Relaxed point defects in AsSb3S4Br3Cl (P1)

Each is one defect in a periodic cell, named by the atoms that it adds and removes. Nearby atoms may have rearranged, and its site needn't be the most stable one. Unless it was free, the lattice is the bulk crystal's, which may come from another functional.

S in place of one As atom (As3Br12Cl4S17Sb12, charge -2, atomic moments summing to 0.7 μB), loosely relaxed in r2SCAN+rVV10:
48
Lattice="-8.1009 -7.921 -0.0059 -8.4396 7.9275 -0.0062 0.1959 -7.8732 -9.6376" pbc="T T T"
S -9.325 -11.803 -9.291
S -9.419 -7.976 -9.299
S -9.462 -4.129 -9.193
S -0.865 -7.886 -9.002
As -7.137 -11.747 -8.624
As -7.307 -7.835 -8.47
As -7.37 -3.888 -8.302
S -7.504 -0.041 -8.181
Br -3.916 -9.951 -8.074
Br -12.19 -9.982 -8.006
Br -12.34 -6.087 -8.011
Br -3.947 -6.042 -8.045
Cl -8.34 -9.82 -6.72
Cl -8.235 -6.255 -6.701
Cl -8.331 -2.666 -6.552
Cl -0.236 -5.51 -6.55
Sb -11.084 -8.065 -6.286
Sb -2.884 -7.979 -6.257
Sb -11.268 -4.098 -6.241
Sb -2.732 -4.073 -6.193
S -5.228 -8.006 -5.393
S -13.614 -4.118 -5.371
S -5.219 -4.063 -5.386
S -5.354 -0.163 -5.373
S -10.823 -6.011 -4.467
S -10.956 -2.073 -4.496
S -2.57 -6.006 -4.436
S -2.595 -2.041 -4.431
Sb -4.923 -6.005 -3.651
Sb -13.279 -2.112 -3.652
Sb -4.957 -2.13 -3.646
Sb -5.051 1.792 -3.617
Br -8.03 -3.867 -3.317
Br -8.088 -0.051 -3.322
Br -8.13 3.933 -3.092
Br -7.725 -8.058 -2.897
Br -12.284 -0.092 -1.75
Br -3.775 -4.064 -1.743
Br -12.174 -4.018 -1.749
Br -3.865 -0.064 -1.725
Sb -9.164 -2.07 -1.519
Sb -9.237 1.846 -1.364
Sb -9.015 -5.974 -1.221
Sb -9.272 5.839 -1.183
S -6.914 -1.97 -0.471
S -6.768 -5.551 -0.442
S -6.969 1.753 -0.401
S -7.039 5.68 -0.161

S in place of one Br atom (As4Br11Cl4S17Sb12, charge +1), loosely relaxed in r2SCAN+rVV10:
48
Lattice="-8.1009 -7.921 -0.0059 -8.4396 7.9275 -0.0062 0.1959 -7.8732 -9.6376" pbc="T T T"
S -9.269 -11.813 -9.203
S -9.406 -7.93 -9.219
S -0.992 -7.803 -9.177
S -9.551 -4.12 -9.119
As -15.38 -7.393 -8.509
As -7.139 -11.409 -8.447
As -7.287 -7.64 -8.399
As -7.421 -3.914 -8.389
Br -12.346 -10.015 -8.079
Br -4.075 -6.107 -8.063
Br -3.947 -10.06 -8.035
Br -12.37 -6.081 -8.011
Cl -8.186 -2.211 -6.951
Cl -8.073 1.74 -6.761
Cl -8.065 -10.094 -6.725
Cl -8.165 -6.226 -6.658
Sb -11.192 -8.014 -6.258
Sb -2.905 -7.989 -6.266
Sb -3.06 -4.009 -6.307
Sb -11.282 -4.047 -6.212
S -5.225 -8.078 -5.366
S -5.367 -4.104 -5.378
S -13.612 -4.125 -5.309
S -5.407 -0.156 -5.34
S -10.799 -6.07 -4.474
S -2.525 -6.003 -4.52
S -10.861 -2.066 -4.494
S -2.633 -2.115 -4.499
Sb -4.843 -6.07 -3.63
Sb -13.172 -2.095 -3.631
Sb -4.968 -2.14 -3.64
Sb -5.011 1.822 -3.6
Br -7.965 -4.042 -3.183
Br -8.015 -0.133 -3.196
Br -7.952 -8.138 -3.066
S -7.864 4.175 -2.386
Br -12.085 -4.08 -1.734
Br -3.821 -4.103 -1.747
Br -3.823 -0.181 -1.718
Br -12.203 -0.091 -1.738
Sb -9.181 -1.892 -1.413
Sb -9.113 -5.814 -1.307
Sb -1.115 -1.873 -1.332
Sb -9.295 2.044 -1.288
S -7.12 5.3 -0.769
S -6.772 -5.862 -0.447
S -6.889 -1.962 -0.407
S -6.995 1.851 -0.326

S in place of one Br atom (As4Br11Cl4S17Sb12, charge +3), relaxed in r2SCAN+rVV10:
48
Lattice="-8.1009 -7.921 -0.0059 -8.4396 7.9275 -0.0062 0.1959 -7.8732 -9.6376" pbc="T T T"
S -9.265 -11.875 -9.185
S -1.096 -7.958 -9.189
S -9.476 -3.95 -9.176
S -9.331 -7.904 -9.142
As -7.441 0.303 -8.358
As -7.187 -11.456 -8.313
As -7.238 -7.45 -8.316
As -7.401 -3.546 -8.306
Br -3.953 -10.08 -8.074
Br -12.174 -9.817 -8.053
Br -3.936 -6.23 -8.058
Br -12.277 -6.055 -8.127
Cl -8.105 -10.101 -6.658
Cl -8.183 -6.145 -6.651
Cl -8.505 1.684 -6.662
Sb -11.441 -4.055 -6.563
Cl -8.34 -2.213 -6.644
Sb -11.21 -8.174 -6.328
Sb -2.822 -7.748 -6.3
Sb -2.934 -4.022 -6.074
S -13.717 -4.131 -5.491
S -5.191 -8.071 -5.398
S -5.307 -4.104 -5.372
S -5.423 -0.085 -5.368
S -2.671 -2.071 -4.451
S -2.577 -5.987 -4.438
S -10.972 -2.36 -4.217
S -10.899 -5.724 -4.126
Sb -13.444 -2.011 -3.751
Sb -5.274 1.831 -3.747
Sb -4.987 -6.039 -3.579
Sb -5.033 -2.132 -3.499
Br -7.835 -8.104 -3.16
Br -7.757 -4.152 -3.087
Br -8.016 -0.102 -3.127
Br -8.154 3.824 -3.132
S -11.129 -4.018 -2.968
Br -3.913 -4.07 -1.778
Br -3.998 -0.17 -1.783
Br -12.283 -0.135 -1.829
Sb -8.958 -5.901 -1.266
Sb -0.888 -1.942 -1.317
Sb -9.218 2.04 -1.296
Sb -9.071 -1.893 -1.24
S -6.732 -6.088 -0.271
S -6.82 -2.034 -0.272
S -6.946 1.963 -0.306
S -7.059 5.879 -0.294

S in place of one Br atom (As4Br11Cl4S17Sb12, charge -1), relaxed in r2SCAN+rVV10:
48
Lattice="-8.1009 -7.921 -0.0059 -8.4396 7.9275 -0.0062 0.1959 -7.8732 -9.6376" pbc="T T T"
S -9.252 -11.897 -9.193
S -9.372 -8.003 -9.18
S -1.074 -7.865 -9.198
S -9.424 -3.949 -9.246
As -7.137 -11.502 -8.409
As -15.55 -7.501 -8.405
As -7.287 -7.537 -8.433
As -7.332 -3.524 -8.43
Br -12.201 -10.086 -8.015
Br -3.952 -10.046 -8.026
Br -12.314 -6.129 -8.039
Br -4.011 -6.093 -7.999
Cl -8.031 -10.183 -6.688
Cl -8.212 -6.172 -6.737
Cl -8.266 -2.205 -6.715
Cl -8.277 1.827 -6.663
Sb -11.181 -7.995 -6.232
Sb -2.89 -8.017 -6.222
Sb -2.948 -4.059 -6.192
Sb -11.291 -4.044 -6.205
S -5.23 -8.087 -5.365
S -13.627 -4.137 -5.359
S -5.299 -4.144 -5.36
S -5.414 -0.192 -5.354
S -10.848 -6.057 -4.454
S -10.93 -2.123 -4.452
S -2.54 -6.082 -4.444
S -2.635 -2.095 -4.444
Sb -4.887 -6.125 -3.623
Sb -13.278 -2.158 -3.605
Sb -4.978 -2.166 -3.611
Sb -5.09 1.794 -3.599
Br -7.825 -8.094 -3.218
Br -7.895 -4.127 -3.164
Br -8.019 -0.154 -3.185
S -8.195 3.916 -3
Br -12.227 -0.18 -1.759
Br -12.157 -4.106 -1.748
Br -3.833 -4.109 -1.732
Br -3.967 -0.12 -1.746
Sb -9.23 5.754 -1.574
Sb -9.152 2.177 -1.507
Sb -9.084 -5.976 -1.28
Sb -9.161 -1.925 -1.293
S -6.776 -6.027 -0.382
S -6.86 -2.053 -0.365
S -6.947 1.895 -0.371
S -7.037 5.906 -0.368

S in place of one Cl atom (As4Br12Cl3S17Sb12, charge +1), loosely relaxed in r2SCAN+rVV10:
48
Lattice="-8.1009 -7.921 -0.0059 -8.4396 7.9275 -0.0062 0.1959 -7.8732 -9.6376" pbc="T T T"
S -9.347 -7.962 -9.293
S -9.245 -11.821 -9.173
S -1.059 -7.834 -9.142
S -9.186 -4.454 -8.721
As -7.267 -7.39 -8.481
As -7.081 -11.409 -8.428
As -15.443 -7.403 -8.429
As -7.062 -3.425 -8.397
Br -12.253 -10.073 -8.036
Br -3.957 -10.096 -8.047
Br -12.346 -6.111 -8.019
Br -4.092 -6.118 -8.013
S -8.492 -5.724 -7.244
Cl -8.01 -2.16 -6.755
Cl -8.022 -10.111 -6.747
Cl -8.261 1.838 -6.749
Sb -11.215 -8.019 -6.228
Sb -2.998 -8.037 -6.221
Sb -11.35 -4.05 -6.159
Sb -3.006 -4.074 -6.197
S -5.307 -8.098 -5.299
S -13.666 -4.162 -5.299
S -5.326 -4.157 -5.307
S -5.421 -0.192 -5.313
S -10.839 -6.081 -4.462
S -2.554 -6.083 -4.455
S -2.624 -2.129 -4.46
S -10.945 -2.104 -4.443
Sb -13.265 -2.163 -3.571
Sb -4.931 -2.185 -3.569
Sb -5.057 1.787 -3.576
Sb -4.855 -6.096 -3.529
Br -8.122 -0.102 -3.266
Br -7.974 -4.151 -3.215
Br -8.019 -8.168 -3.147
Br -8.148 3.834 -3.124
Br -12.113 -4.105 -1.711
Br -3.77 -4.131 -1.708
Br -12.19 -0.157 -1.721
Br -3.833 -0.193 -1.716
Sb -9.187 1.874 -1.506
Sb -9.117 -5.765 -1.297
Sb -9.162 -1.971 -1.344
Sb -0.93 -1.749 -1.274
S -6.788 -5.964 -0.453
S -6.898 1.819 -0.545
S -6.848 -2.041 -0.444
S -7.055 5.966 -0.422

S in place of one Cl atom (As4Br12Cl3S17Sb12, charge +3), loosely relaxed in r2SCAN+rVV10:
48
Lattice="-8.1009 -7.921 -0.0059 -8.4396 7.9275 -0.0062 0.1959 -7.8732 -9.6376" pbc="T T T"
S -9.29 -11.907 -9.201
S -1.03 -7.906 -9.168
S -9.348 -3.997 -9.155
S -9.371 -7.882 -9.144
As -7.191 -7.852 -8.913
As -15.339 -7.732 -8.674
As -7.285 -3.454 -8.379
Br -3.87 -6.022 -8.169
Br -3.842 -10.028 -8.133
As -7.331 -11.898 -8.035
Br -12.269 -9.924 -7.991
Br -12.311 -6.058 -7.982
S -6.687 -7.094 -6.725
Cl -8.137 -2.188 -6.727
Cl -8.323 2.156 -6.712
Cl -8.113 -10.34 -6.6
Sb -2.949 -7.864 -6.433
Sb -11.195 -7.93 -6.226
Sb -11.309 -3.937 -6.166
Sb -3.038 -3.949 -6.157
S -5.403 -8.18 -5.677
S -5.447 -0.113 -5.363
S -13.633 -4.105 -5.267
S -5.384 -4.09 -5.291
S -2.598 -6.035 -4.505
S -11.08 -1.931 -4.476
S -10.835 -5.979 -4.419
S -2.689 -2.063 -4.407
Sb -5.041 -2.055 -3.643
Sb -5.069 1.763 -3.615
Sb -4.812 -5.956 -3.422
Sb -13.276 -2.282 -3.42
Br -8.002 -8.111 -3.159
Br -8.18 -0.113 -3.224
Br -7.93 -3.935 -2.997
Br -8.099 3.917 -3.028
Br -12.156 -0.057 -1.678
Br -3.875 -0.131 -1.729
Br -3.96 -4.175 -1.649
Br -12.256 -3.932 -1.641
Sb -9.169 -1.98 -1.379
Sb -1.014 -1.907 -1.368
Sb -9.124 -5.965 -1.288
Sb -9.217 2.02 -1.338
S -6.769 -6.09 -0.482
S -6.859 1.789 -0.495
S -7.08 6.049 -0.402
S -6.841 -1.861 -0.307

S in place of one Cl atom (As4Br12Cl3S17Sb12, charge -1), relaxed in r2SCAN+rVV10:
48
Lattice="-8.1009 -7.921 -0.0059 -8.4396 7.9275 -0.0062 0.1959 -7.8732 -9.6376" pbc="T T T"
S -9.281 -11.94 -9.222
S -1.07 -7.988 -9.224
S -9.294 -7.909 -9.178
S -9.436 -3.986 -9.231
As -15.402 -7.812 -8.675
As -7.187 -11.635 -8.367
As -7.206 -7.404 -8.3
As -7.431 -4.022 -8.109
Br -12.166 -9.985 -8.025
Br -3.93 -10.024 -8.012
Br -12.315 -6.102 -8.042
Br -3.991 -6.09 -8.031
S -8.032 -5.854 -6.815
Cl -8.079 -10.184 -6.7
Cl -8.592 1.864 -6.681
Cl -8.259 -2.443 -6.584
Sb -11.176 -7.955 -6.263
Sb -2.811 -7.907 -6.234
Sb -11.255 -3.981 -6.223
Sb -2.884 -4.02 -6.194
S -5.18 -8.035 -5.37
S -13.593 -4.074 -5.358
S -5.255 -4.096 -5.366
S -5.392 -0.143 -5.355
S -10.839 -5.998 -4.46
S -10.899 -2.074 -4.458
S -2.614 -2.074 -4.457
S -2.547 -6.011 -4.44
Sb -4.903 -6.073 -3.617
Sb -13.232 -2.078 -3.61
Sb -4.944 -2.124 -3.6
Sb -5.065 1.863 -3.622
Br -7.972 -7.958 -3.304
Br -7.969 -4.123 -3.165
Br -7.988 -0.141 -3.118
Br -8.028 3.844 -3.102
Br -12.137 -0.084 -1.769
Br -3.833 -4.089 -1.732
Br -12.154 -4.05 -1.726
Br -3.929 -0.123 -1.74
Sb -9.06 -5.999 -1.409
Sb -9.212 1.947 -1.33
Sb -9.26 5.935 -1.327
Sb -9.119 -2.023 -1.246
S -6.777 -6.093 -0.462
S -6.911 1.94 -0.372
S -7.004 6.122 -0.414
S -6.847 -2.193 -0.327

S in place of one Cl atom (As4Br12Cl3S17Sb12, charge +2, atomic moments summing to 0.7 μB), loosely relaxed in r2SCAN+rVV10:
48
Lattice="-8.1009 -7.921 -0.0059 -8.4396 7.9275 -0.0062 0.1959 -7.8732 -9.6376" pbc="T T T"
S -9.308 -11.919 -9.259
S -1.072 -7.918 -9.192
S -9.225 -7.995 -9.132
S -9.332 -4.026 -9.118
As -6.976 -7.974 -8.812
As -15.412 -7.679 -8.646
As -7.272 -3.472 -8.355
As -7.268 -11.813 -8.242
Br -3.969 -9.959 -8.051
Br -3.906 -6.003 -8.15
Br -12.238 -9.916 -8.012
Br -12.316 -6.06 -8.023
Cl -8.33 2.144 -6.804
Cl -8.023 -10.275 -6.729
Cl -8.128 -2.185 -6.702
Sb -2.94 -7.788 -6.382
S -6.741 -6.894 -6.388
Sb -11.204 -7.912 -6.251
Sb -11.35 -3.924 -6.169
Sb -2.981 -3.944 -6.157
S -5.383 -8.01 -5.474
S -5.449 -0.106 -5.375
S -13.679 -4.098 -5.288
S -5.327 -4.055 -5.296
S -2.546 -5.976 -4.459
S -11.129 -1.922 -4.491
S -10.881 -5.96 -4.435
S -2.673 -2.04 -4.413
Sb -5.03 -2.054 -3.628
Sb -5.118 1.767 -3.616
Sb -4.797 -5.954 -3.423
Sb -13.342 -2.289 -3.429
Br -8.156 -0.112 -3.238
Br -8.002 -8.143 -3.137
Br -8.013 -4.053 -3.145
Br -8.113 3.892 -3.003
Br -3.916 -4.113 -1.676
Br -12.281 -3.946 -1.654
Br -12.186 -0.051 -1.714
Br -3.904 -0.103 -1.726
Sb -9.148 -5.984 -1.364
Sb -9.185 -2.02 -1.392
Sb -0.995 -1.981 -1.34
Sb -9.179 1.891 -1.255
S -6.804 -6.085 -0.512
S -6.868 -2.08 -0.501
S -6.843 1.744 -0.449
S -7.086 6.039 -0.358

Br in place of one Sb atom (As4Br13Cl4S16Sb11, charge +2), loosely relaxed in r2SCAN+rVV10:
48
Lattice="-8.1009 -7.921 -0.0059 -8.4396 7.9275 -0.0062 0.1959 -7.8732 -9.6376" pbc="T T T"
S -9.318 -11.834 -9.198
S -9.32 -7.946 -9.244
S -1.103 -7.922 -9.183
S -9.408 -4.027 -9.235
As -7.107 -7.803 -8.768
As -7.226 -11.497 -8.383
As -15.537 -7.499 -8.387
As -7.34 -3.545 -8.426
Br -12.078 -6.111 -8.178
Br -4.025 -6.152 -8.094
Br -4.155 -10.115 -7.885
Br -4.579 -1.877 -7.626
Cl -7.988 -10.17 -6.692
Cl -8.238 -2.228 -6.745
Cl -8.319 1.803 -6.704
Sb -10.97 -8.005 -6.386
Sb -11.161 -3.951 -6.335
Sb -2.998 -7.924 -6.239
Sb -3.048 -4.09 -6.104
Cl -8.464 -5.956 -5.869
S -5.246 -0.066 -5.59
S -13.541 -4.333 -5.443
S -5.288 -8.037 -5.295
S -5.385 -4.18 -5.294
S -10.198 -6.031 -4.772
S -10.916 -2.136 -4.483
S -2.591 -2.117 -4.474
S -2.578 -6.023 -4.429
Br -13.303 -6.109 -4.119
Sb -4.989 -6.104 -3.681
Sb -4.835 -2.123 -3.408
Sb -13.123 -2.172 -3.347
Br -8.147 -0.204 -3.267
Br -7.834 -8.086 -3.08
Br -8.147 3.839 -3.149
Br -7.865 -3.987 -2.985
Br -3.881 -0.105 -1.871
Br -12.11 -4.068 -1.737
Br -3.915 -3.924 -1.658
Br -12.191 -0.283 -1.685
Sb -9.268 -1.957 -1.476
Sb -9.189 1.973 -1.413
Sb -0.908 -1.966 -1.349
Sb -9.111 -5.922 -1.248
S -6.875 1.759 -0.568
S -6.919 -1.931 -0.408
S -7.064 5.871 -0.38
S -6.805 -6.014 -0.346

Br in place of one Sb atom (As4Br13Cl4S16Sb11, charge -2), loosely relaxed in r2SCAN+rVV10:
48
Lattice="-8.1009 -7.921 -0.0059 -8.4396 7.9275 -0.0062 0.1959 -7.8732 -9.6376" pbc="T T T"
S -9.333 -7.908 -9.166
S -9.402 -3.998 -9.192
S -9.232 -11.631 -9.104
S -1.139 -8.213 -9.054
As -15.65 -7.565 -8.519
As -7.175 -11.354 -8.383
As -7.236 -7.538 -8.396
As -7.303 -3.611 -8.394
Br -12.436 -6.064 -8.087
Br -12.265 -10.045 -8.02
Br -3.962 -10.024 -8.008
Br -3.956 -6.062 -8.024
Cl -8.42 1.773 -6.794
Cl -8.131 -2.295 -6.668
Cl -7.857 -10.02 -6.579
Cl -8.11 -6.123 -6.636
Sb -11.217 -7.973 -6.224
Sb -11.269 -4.044 -6.238
Sb -2.933 -3.986 -6.233
Sb -11.268 -0.053 -6.215
S -5.169 -8.075 -5.376
S -13.589 -4.12 -5.351
S -5.267 -4.09 -5.376
S -5.444 -0.119 -5.355
S -10.816 -6.045 -4.459
S -10.89 -2.108 -4.499
S -2.637 -2.032 -4.491
S -2.559 -6.016 -4.445
Sb -4.912 -6.102 -3.639
Sb -13.267 -2.118 -3.622
Sb -5.036 -2.144 -3.619
Sb -5.043 1.82 -3.541
Br -7.607 -8.531 -3.368
Br -7.738 -3.577 -3.34
Br -8.059 0.027 -3.174
Br -8.088 3.73 -3.148
Br -12.083 -4.095 -1.754
Br -9.025 -6.106 -1.698
Br -3.912 -4.085 -1.742
Br -12.244 -0.086 -1.749
Br -3.928 -0.094 -1.75
Sb -9.228 1.917 -1.351
Sb -9.117 -2.104 -1.318
Sb -9.303 5.955 -1.294
S -7.133 -6.089 -0.614
S -6.942 1.883 -0.372
S -7.005 5.823 -0.37
S -6.821 -1.915 -0.347

Br in place of one Sb atom (As4Br13Cl4S16Sb11, charge -4), loosely relaxed in r2SCAN+rVV10:
48
Lattice="-8.1009 -7.921 -0.0059 -8.4396 7.9275 -0.0062 0.1959 -7.8732 -9.6376" pbc="T T T"
S -9.301 -7.975 -9.296
S -9.366 -4.007 -9.254
S -9.327 -11.699 -9.028
S -1.089 -8.076 -8.982
As -7.171 -11.762 -8.513
As -7.279 -3.602 -8.472
As -7.244 -7.731 -8.398
As -15.549 -7.405 -8.387
Br -12.236 -6.072 -8.082
Br -3.95 -6.046 -8.085
Br -12.299 -10.049 -8.016
Br -4.021 -10.022 -8.042
Cl -8.004 -6.172 -6.812
Cl -8.107 -9.622 -6.552
Cl -8.11 -2.357 -6.646
Cl -8.396 1.768 -6.607
Sb -11.098 -8.019 -6.3
Sb -11.246 -4.019 -6.309
Sb -2.905 -7.959 -6.24
Sb -2.926 -4.001 -6.219
S -5.24 -7.978 -5.467
S -5.276 -4.149 -5.472
S -13.47 -4.241 -5.266
S -5.25 -0.011 -5.233
S -10.442 -6.028 -4.774
S -2.567 -6.028 -4.467
S -10.975 -2.056 -4.492
S -2.677 -2.072 -4.452
Sb -13.388 -2.145 -3.757
Sb -5.105 -2.115 -3.73
Sb -4.939 -6.067 -3.642
Br -7.87 -3.939 -3.283
Sb -12.363 -6.087 -3.158
Br -7.985 -0.113 -3.175
Br -8.044 3.816 -3.18
Br -7.692 -8.096 -3.057
Br -3.87 -4.155 -1.804
Br -12.282 -0.031 -1.814
Br -10.25 -6.012 -1.665
Br -12.417 -3.587 -1.612
Br -4.207 -0.595 -1.577
Sb -9.136 -2.318 -1.359
Sb -9.105 1.893 -1.393
Sb -0.884 -1.765 -1.224
S -6.853 -2.26 -0.403
S -6.87 1.831 -0.399
S -7.039 5.938 -0.338
S -6.957 -5.815 -0.229

Br in place of one Sb atom (As4Br13Cl4S16Sb11, charge -6), loosely relaxed in r2SCAN+rVV10:
48
Lattice="-8.1009 -7.921 -0.0059 -8.4396 7.9275 -0.0062 0.1959 -7.8732 -9.6376" pbc="T T T"
S -9.356 -8.007 -9.282
S -9.395 -4.066 -9.257
S -9.373 -11.755 -9.062
S -0.888 -8.026 -8.927
As -7.272 -3.752 -8.569
As -7.187 -11.89 -8.523
As -7.272 -7.878 -8.456
As -15.276 -7.433 -8.527
Br -3.92 -9.951 -8.091
Br -3.909 -6.07 -8.076
Br -12.159 -6.044 -8.065
Br -12.317 -9.925 -7.984
Cl -8.051 -6.161 -6.786
Cl -8.221 -9.668 -6.497
Cl -8.252 -2.303 -6.526
Cl -0.4 -5.601 -6.42
Sb -11.039 -8.049 -6.3
Sb -11.156 -3.973 -6.309
Sb -2.784 -4.068 -6.182
Sb -11.204 0.001 -6.244
S -5.172 -7.998 -5.515
S -5.285 -4.18 -5.516
S -13.429 -4.181 -5.305
S -5.203 0.043 -5.234
S -10.437 -5.956 -4.767
S -10.926 -2.029 -4.476
S -2.668 -6 -4.423
S -2.68 -2.074 -4.424
Sb -13.332 -2.099 -3.788
Sb -5.126 -2.125 -3.8
Sb -5.078 -6.032 -3.726
Sb -12.386 -6.079 -3.208
Br -7.882 -3.964 -3.184
Br -7.998 -0.107 -3.229
Br -8.016 3.743 -3.124
Br -7.662 -8.148 -3.044
Br -3.943 -4.118 -1.838
Br -12.289 -0.033 -1.808
Br -10.269 -6.157 -1.659
Br -12.329 -3.59 -1.615
Br -4.332 -0.611 -1.612
Sb -9.133 1.857 -1.434
Sb -9.188 -2.341 -1.32
Sb -0.897 -1.754 -1.136
S -6.904 1.737 -0.393
S -7.025 5.754 -0.368
S -6.843 -5.768 -0.29
S -6.915 -2.183 -0.342

Br in place of one Sb atom (As4Br13Cl4S16Sb11, charge +1, atomic moments summing to 0.7 μB), loosely relaxed in r2SCAN+rVV10:
48
Lattice="-8.1009 -7.921 -0.0059 -8.4396 7.9275 -0.0062 0.1959 -7.8732 -9.6376" pbc="T T T"
S -9.271 -11.855 -9.189
S -9.299 -7.903 -9.205
S -1.067 -7.888 -9.153
S -9.381 -4.052 -9.19
As -7.078 -7.778 -8.754
As -7.183 -11.494 -8.376
As -15.485 -7.472 -8.398
As -7.298 -3.55 -8.397
Br -12.228 -10.098 -8.091
Br -4.009 -6.122 -8.084
Br -4.066 -10.078 -7.98
Br -12.32 -6.129 -8.023
Cl -8.006 -10.154 -6.712
Cl -8.234 -2.247 -6.735
Cl -8.258 1.851 -6.707
Sb -11.215 -8.159 -6.341
Sb -11.21 -3.978 -6.316
Sb -2.958 -7.949 -6.205
Sb -3.011 -4.102 -6.189
Cl -8.656 -6.029 -5.81
S -5.426 -0.439 -5.484
S -13.608 -4.044 -5.443
S -5.254 -8.048 -5.287
S -5.342 -4.17 -5.34
S -10.413 -6.054 -4.724
S -10.875 -2.101 -4.492
S -2.588 -2.141 -4.478
S -2.558 -6.051 -4.428
Br -13.543 -5.871 -4.232
Sb -4.935 -6.042 -3.647
Sb -4.853 -2.049 -3.451
Sb -13.096 -2.11 -3.364
Br -8.105 -0.224 -3.211
Br -7.86 -8.111 -3.064
Br -8.202 3.936 -3.111
Br -7.899 -3.975 -2.991
Br -3.862 -0.092 -1.878
Br -3.79 -4.086 -1.695
Br -12.009 -3.991 -1.748
Br -12.147 -0.195 -1.68
Sb -9.272 -1.967 -1.428
Sb -9.192 1.986 -1.365
Sb -9.112 -5.93 -1.252
Sb -0.921 -1.966 -1.321
S -6.85 1.768 -0.565
S -6.786 -5.995 -0.375
S -6.909 -1.93 -0.389
S -7.063 5.876 -0.346

Br in place of one Sb atom (As4Br13Cl4S16Sb11, charge -1, atomic moments summing to 0.7 μB), relaxed in r2SCAN+rVV10:
48
Lattice="-8.1009 -7.921 -0.0059 -8.4396 7.9275 -0.0062 0.1959 -7.8732 -9.6376" pbc="T T T"
S -9.328 -7.907 -9.238
S -9.416 -4.01 -9.185
S -9.26 -11.593 -9.149
S -1.137 -8.214 -9.003
As -7.129 -11.336 -8.45
As -7.233 -7.508 -8.458
As -7.303 -3.629 -8.402
As -7.541 0.216 -8.328
Br -12.434 -6.102 -8.112
Br -12.213 -10.083 -8.047
Br -4.021 -10.029 -8.032
Br -3.99 -6.08 -8.043
Cl -7.919 -10.063 -6.68
Cl -8.11 -6.161 -6.701
Cl -8.158 -2.358 -6.655
Cl -8.42 1.727 -6.741
Sb -11.303 -4.063 -6.257
Sb -11.19 -8.001 -6.243
Sb -2.919 -7.999 -6.236
Sb -2.939 -4.038 -6.209
S -5.25 -8.083 -5.356
S -13.615 -4.151 -5.361
S -5.271 -4.1 -5.369
S -5.412 -0.152 -5.364
S -10.79 -6.046 -4.487
S -10.933 -2.126 -4.507
S -2.616 -2.06 -4.497
S -2.587 -6.055 -4.447
Sb -4.932 -6.121 -3.624
Sb -13.275 -2.157 -3.626
Sb -4.992 -2.157 -3.617
Sb -5.009 1.794 -3.562
Br -7.806 -3.568 -3.418
Br -7.766 -8.271 -3.223
Br -8.045 0.024 -3.22
Br -8.106 3.797 -3.164
Br -12.063 -4.099 -1.772
Br -12.236 -0.13 -1.776
Br -3.854 -0.085 -1.769
Br -3.883 -4.094 -1.748
Sb -9.074 -1.985 -1.509
Sb -9.253 1.995 -1.355
Br -8.86 -5.863 -1.307
Sb -9.326 5.993 -1.274
S -6.925 -6.136 -0.369
S -6.812 -1.934 -0.429
S -6.946 1.917 -0.421
S -7.02 5.851 -0.343

Br in place of one Sb atom (As4Br13Cl4S16Sb11, charge -3, atomic moments summing to 0.7 μB), loosely relaxed in r2SCAN+rVV10:
48
Lattice="-8.1009 -7.921 -0.0059 -8.4396 7.9275 -0.0062 0.1959 -7.8732 -9.6376" pbc="T T T"
S -9.323 -8.039 -9.308
S -9.354 -3.978 -9.211
S -9.272 -11.78 -9.098
S -1.065 -7.994 -8.995
As -7.043 -11.819 -8.594
As -7.282 -3.518 -8.47
As -7.306 -7.692 -8.392
As -15.505 -7.426 -8.388
Br -3.959 -6.051 -8.075
Br -3.932 -10.133 -8.011
Br -12.176 -10.008 -7.993
Br -12.08 -6.094 -8.008
Cl -8.129 -6.216 -6.738
Cl -8.077 -2.249 -6.696
Cl -8.296 1.773 -6.638
Cl -8.3 -9.831 -6.515
Sb -10.991 -8.046 -6.176
Sb -2.95 -7.944 -6.209
Sb -11.214 -4.047 -6.213
Sb -2.873 -3.989 -6.176
S -5.294 -7.956 -5.459
S -13.567 -4.226 -5.372
S -5.242 -4.112 -5.44
S -5.323 -0.145 -5.371
S -10.739 -6.077 -4.424
S -2.574 -6.044 -4.433
S -2.638 -2.126 -4.394
S -11.032 -2.047 -4.442
Sb -4.976 -6.085 -3.702
Sb -5.013 1.749 -3.662
Sb -5.019 -2.196 -3.58
Sb -13.405 -2.141 -3.627
Br -7.831 -3.821 -3.495
Br -8.016 -0.103 -3.173
Br -8.03 3.749 -3.154
Br -7.766 -8.033 -3.073
Br -3.848 -4.119 -1.784
Br -12.336 -0.113 -1.809
Br -12.538 -3.783 -1.703
Br -3.972 -0.317 -1.721
Br -9.862 -5.625 -1.475
Sb -9.055 -2.349 -1.458
Sb -9.138 1.915 -1.341
Sb -0.9 -1.679 -1.23
S -6.775 -2.273 -0.488
S -7.025 5.982 -0.374
S -6.898 1.764 -0.343
S -6.739 -5.798 -0.225
